Relaxed structures: Fm-3m Ar(111) on P63mc ZnO(0001)B

3 cells of Ar(111) on 4 of ZnO(0001)B, with [11-2] along [11-20]; the film is strained by +2.0% and +2.0% in the plane and −1.5% along its normal. The learned potential PET-MAD placed the film on the substrate, for up to three pairs of terminations. DFT then relaxed up to 6 Å on each side of the interface, with the rest of the substrate held and the rest of the film rigid, and the same atoms of each slab alone.

The interface (Ar21O36Zn36), relaxed in r2SCAN+rVV10:
93
Lattice="6.4641 0 0 3.232 5.5981 0 0 0 56" pbc="T T F"
Zn 3.262 1.895 6.741
Zn 6.437 1.898 6.747
Zn 4.85 4.635 6.746
O 1.617 0.942 7.001
O 4.85 0.963 7.014
O 3.241 3.739 7.014
O 6.46 3.741 7.018
Zn 4.848 0.887 8.948
Zn 3.189 3.76 8.952
Zn 6.507 3.761 8.955
Zn 1.617 0.937 9.085
O 3.239 1.874 9.628
O 6.459 1.873 9.628
O 4.848 4.663 9.628
O 8.081 4.67 9.666
Zn 3.232 1.866 11.603
Zn 6.464 1.866 11.603
Zn 4.848 4.665 11.603
Zn 8.08 4.665 11.603
O 1.616 0.933 12.228
O 4.848 0.933 12.228
O 3.232 3.732 12.228
O 6.464 3.732 12.228
Zn 1.616 0.933 14.204
Zn 4.848 0.933 14.204
Zn 3.232 3.732 14.204
Zn 6.464 3.732 14.204
O 3.232 1.866 14.829
O 6.464 1.866 14.829
O 4.848 4.665 14.829
O 8.08 4.665 14.829
Zn 3.232 1.866 16.805
Zn 6.464 1.866 16.805
Zn 4.848 4.665 16.805
Zn 8.08 4.665 16.805
O 1.616 0.933 17.43
O 4.848 0.933 17.43
O 3.232 3.732 17.43
O 6.464 3.732 17.43
Zn 1.616 0.933 19.406
Zn 4.848 0.933 19.406
Zn 3.232 3.732 19.406
Zn 6.464 3.732 19.406
O 3.232 1.866 20.031
O 6.464 1.866 20.031
O 4.848 4.665 20.031
O 8.08 4.665 20.031
Zn 3.232 1.866 22.007
Zn 6.464 1.866 22.007
Zn 4.848 4.665 22.007
Zn 8.08 4.665 22.007
O 1.616 0.933 22.632
O 4.848 0.933 22.632
O 3.232 3.732 22.632
O 6.464 3.732 22.632
Zn 1.652 0.952 24.61
Zn 4.808 0.951 24.61
Zn 3.232 3.687 24.61
Zn 6.463 3.728 24.564
O 6.462 1.859 25.167
O 4.845 4.665 25.171
O 8.082 4.662 25.168
O 3.23 1.864 25.416
Zn 6.458 1.984 27.104
Zn 4.96 4.603 27.107
Zn 7.97 4.595 27.105
Zn 3.231 1.863 27.482
O 6.463 3.724 27.817
O 1.517 0.877 27.896
O 4.938 0.869 27.884
O 3.236 3.844 27.891
Zn 3.23 5.595 28.76
Ar 5.663 5.033 30.885
Ar 2.385 3.154 31.008
Ar 5.724 1.369 31.119
Ar 0.673 0.071 34.114
Ar 3.873 1.949 34.13
Ar 7.101 3.818 34.1
Ar 5.998 1.858 37.104
Ar 2.766 3.724 37.104
Ar 5.998 5.59 37.104
Ar 1.689 1.858 40.049
Ar 4.921 3.724 40.049
Ar 8.153 5.59 40.049
Ar 3.844 1.858 42.993
Ar 7.076 3.724 42.993
Ar 3.844 5.59 42.993
Ar 5.981 1.821 46.09
Ar 2.749 3.687 46.09
Ar 5.981 5.553 46.09
Ar 1.675 1.829 49.135
Ar 4.907 3.695 49.135
Ar 8.139 5.561 49.135

The strained slab of Fm-3m Ar(111) alone (Ar21), relaxed in r2SCAN+rVV10:
21
Lattice="6.4641 0 0 3.232 5.5981 0 0 0 32" pbc="T T F"
Ar 2.632 3.525 6.934
Ar 5.855 5.411 6.928
Ar 5.853 1.667 6.954
Ar 3.702 1.671 9.976
Ar 6.94 3.534 9.967
Ar 3.713 5.41 9.978
Ar 5.937 1.702 13.041
Ar 2.705 3.568 13.041
Ar 5.937 5.434 13.041
Ar 1.628 1.702 15.986
Ar 4.86 3.568 15.986
Ar 8.092 5.434 15.986
Ar 3.782 1.702 18.93
Ar 7.014 3.568 18.93
Ar 3.782 5.434 18.93
Ar 5.92 1.666 22.026
Ar 2.688 3.532 22.026
Ar 5.92 5.398 22.026
Ar 1.614 1.674 25.072
Ar 4.846 3.54 25.072
Ar 8.078 5.406 25.072

The interface (Ar21O36Zn36), relaxed in r2SCAN+rVV10:
93
Lattice="6.4641 0 0 3.232 5.5981 0 0 0 57.6" pbc="T T F"
O 6.467 0.006 6.984
Zn 1.461 0.849 8.011
Zn 5.008 0.847 8.01
Zn 3.236 3.92 8.008
O 3.234 1.876 8.443
Zn 6.466 3.741 8.647
O 6.465 1.903 8.903
O 4.874 4.66 8.908
O 8.056 4.659 8.906
Zn 3.234 1.869 10.522
Zn 6.466 1.839 10.853
Zn 4.822 4.685 10.857
Zn 8.108 4.684 10.855
O 1.668 0.968 11.388
O 4.8 0.967 11.387
O 3.234 3.676 11.388
O 6.465 3.735 11.424
Zn 1.616 0.933 13.368
Zn 4.848 0.933 13.368
Zn 3.232 3.732 13.368
Zn 6.464 3.732 13.368
O 3.232 1.866 13.993
O 6.464 1.866 13.993
O 4.848 4.665 13.993
O 8.08 4.665 13.993
Zn 3.232 1.866 15.969
Zn 6.464 1.866 15.969
Zn 4.848 4.665 15.969
Zn 8.08 4.665 15.969
O 1.616 0.933 16.594
O 4.848 0.933 16.594
O 3.232 3.732 16.594
O 6.464 3.732 16.594
Zn 1.616 0.933 18.57
Zn 4.848 0.933 18.57
Zn 3.232 3.732 18.57
Zn 6.464 3.732 18.57
O 3.232 1.866 19.195
O 6.464 1.866 19.195
O 4.848 4.665 19.195
O 8.08 4.665 19.195
Zn 3.232 1.866 21.17
Zn 6.464 1.866 21.17
Zn 4.848 4.665 21.17
Zn 8.08 4.665 21.17
O 1.616 0.933 21.796
O 4.848 0.933 21.796
O 3.232 3.732 21.796
O 6.464 3.732 21.796
Zn 1.616 0.933 23.771
Zn 4.848 0.933 23.771
Zn 3.232 3.732 23.771
Zn 6.464 3.732 23.771
O 3.232 1.866 24.397
O 6.464 1.866 24.397
O 4.848 4.665 24.397
O 8.08 4.665 24.397
Zn 3.215 1.854 26.367
Zn 6.482 1.854 26.367
Zn 4.849 4.683 26.367
Zn 8.081 4.663 26.361
O 1.616 0.931 26.97
O 4.848 0.917 27.012
O 3.22 3.737 27.013
O 6.477 3.737 27.013
Zn 1.617 0.929 29.018
Zn 4.849 1.194 28.953
Zn 3.463 3.596 28.953
Zn 6.235 3.595 28.953
O 3.206 1.847 29.534
O 6.492 1.846 29.534
O 4.85 4.693 29.534
Ar 8.091 4.659 31.336
Ar 1.627 0.949 32.517
Ar 4.865 2.812 32.476
Ar 3.804 0.932 35.468
Ar 7.026 2.842 35.476
Ar 3.761 4.679 35.47
Ar 1.644 0.968 38.468
Ar 4.876 2.834 38.468
Ar 8.108 4.7 38.468
Ar 3.799 0.968 41.412
Ar 7.031 2.834 41.412
Ar 3.799 4.7 41.412
Ar 5.953 0.968 44.357
Ar 2.721 2.834 44.357
Ar 5.953 4.7 44.357
Ar 1.627 0.931 47.453
Ar 4.859 2.797 47.453
Ar 8.091 4.663 47.453
Ar 3.785 0.939 50.499
Ar 7.017 2.805 50.499
Ar 3.785 4.671 50.499
